Relaxed surfaces of Hf4N5 (C2/m)

Miller indices refer to the conventional cell with roughly a = 10.5 Å, b = 3.2 Å, c = 7.8 Å, beta = 119.5°. A slab's termination, or an adsorbate's site, needn't be the most stable one. Unless it was free, the lattice is the bulk crystal's, which may come from another functional.

A (201) slab (16 Hf and 20 N atoms), relaxed in r2SCAN:
36
Lattice="3.1819 0 0 1.5909 11.7331 0 0 0 26.5349" pbc="T T F"
N 3.182 0.894 7.518
Hf 3.182 11.387 7.978
N 1.591 9.714 8.097
Hf 3.182 8.345 8.615
N 1.591 6.718 8.733
Hf 3.182 5.2 9.005
Hf 3.182 2.006 9.192
N 1.591 3.647 9.161
N 1.591 0.65 9.783
N 3.182 8.463 10.628
N 3.182 5.471 11.059
Hf 1.591 7.069 11.138
Hf 1.591 3.908 11.512
N 3.182 2.365 11.696
Hf 1.591 0.767 11.859
N 1.591 11.004 12.366
Hf 3.182 9.457 12.484
N 1.591 8.018 12.971
N 1.591 4.182 13.563
Hf 3.182 2.743 14.051
N 1.591 1.196 14.169
Hf 1.591 11.434 14.676
N 3.182 9.835 14.838
Hf 1.591 8.292 15.023
Hf 1.591 5.132 15.397
N 3.182 6.729 15.476
N 3.182 3.737 15.907
N 1.591 11.55 16.752
Hf 3.182 10.194 17.343
N 1.591 8.553 17.374
Hf 3.182 7 17.53
N 1.591 5.482 17.802
Hf 3.182 3.855 17.92
N 1.591 2.486 18.438
Hf 3.182 0.813 18.557
N 3.182 11.306 19.017

A (101) slab (20 Hf and 25 N atoms), relaxed in r2SCAN:
45
Lattice="3.1819 0 0 0 16.3656 0 0 0 24.2337" pbc="T T F"
N 1.591 11.82 7.626
N 1.591 1.533 7.728
N 1.591 8.865 7.673
Hf 0 10.121 7.686
N 1.591 4.476 7.764
Hf 0 13.311 7.778
N 1.591 14.864 7.804
Hf 0 0.13 7.989
Hf 0 3.202 7.963
Hf 1.591 5.236 9.629
Hf 1.591 8.35 9.676
N 0 3.794 9.948
N 0 6.811 9.892
N 0 10.005 9.853
N 0 13.228 9.867
Hf 1.591 11.639 10.003
N 0 16.258 9.99
Hf 1.591 14.777 10.21
Hf 0 0.46 12.038
Hf 0 3.579 12.009
N 1.591 8.363 11.999
N 1.591 5.184 12.117
N 1.591 11.402 12.052
N 1.591 2.006 12.234
Hf 0 6.79 12.224
Hf 0 9.909 12.196
N 1.591 15.333 12.181
Hf 1.591 11.958 14.024
N 0 10.476 14.244
Hf 1.591 15.095 14.23
N 0 3.558 14.342
N 0 6.575 14.286
N 0 0.364 14.381
N 0 13.507 14.367
Hf 1.591 2.019 14.558
Hf 1.591 5.133 14.604
Hf 0 10.239 16.244
Hf 0 7.167 16.271
N 1.591 11.871 16.43
Hf 0 0.248 16.547
N 1.591 5.893 16.47
N 1.591 8.836 16.505
Hf 0 13.423 16.456
N 1.591 1.504 16.56
N 1.591 14.914 16.607

A (001) slab (8 Hf and 10 N atoms), relaxed in r2SCAN:
18
Lattice="3.1819 0 0 -1.5909 5.3184 0 0 0 26.9035" pbc="T T F"
N 0 2.946 7.586
Hf 1.591 4.098 8.105
N 1.591 0.278 8.793
Hf 0 1.715 9.237
N 1.591 3.184 10.05
Hf 0 4.636 10.907
N 0 0.798 11.36
Hf 1.591 2.105 12.202
N 0 3.527 12.645
N 1.591 1.791 14.259
Hf 0 3.213 14.702
N 1.591 4.52 15.544
Hf 1.591 0.682 15.997
N 0 2.134 16.854
Hf 1.591 3.603 17.667
N 0 5.04 18.11
Hf 0 1.22 18.799
N 1.591 2.372 19.317
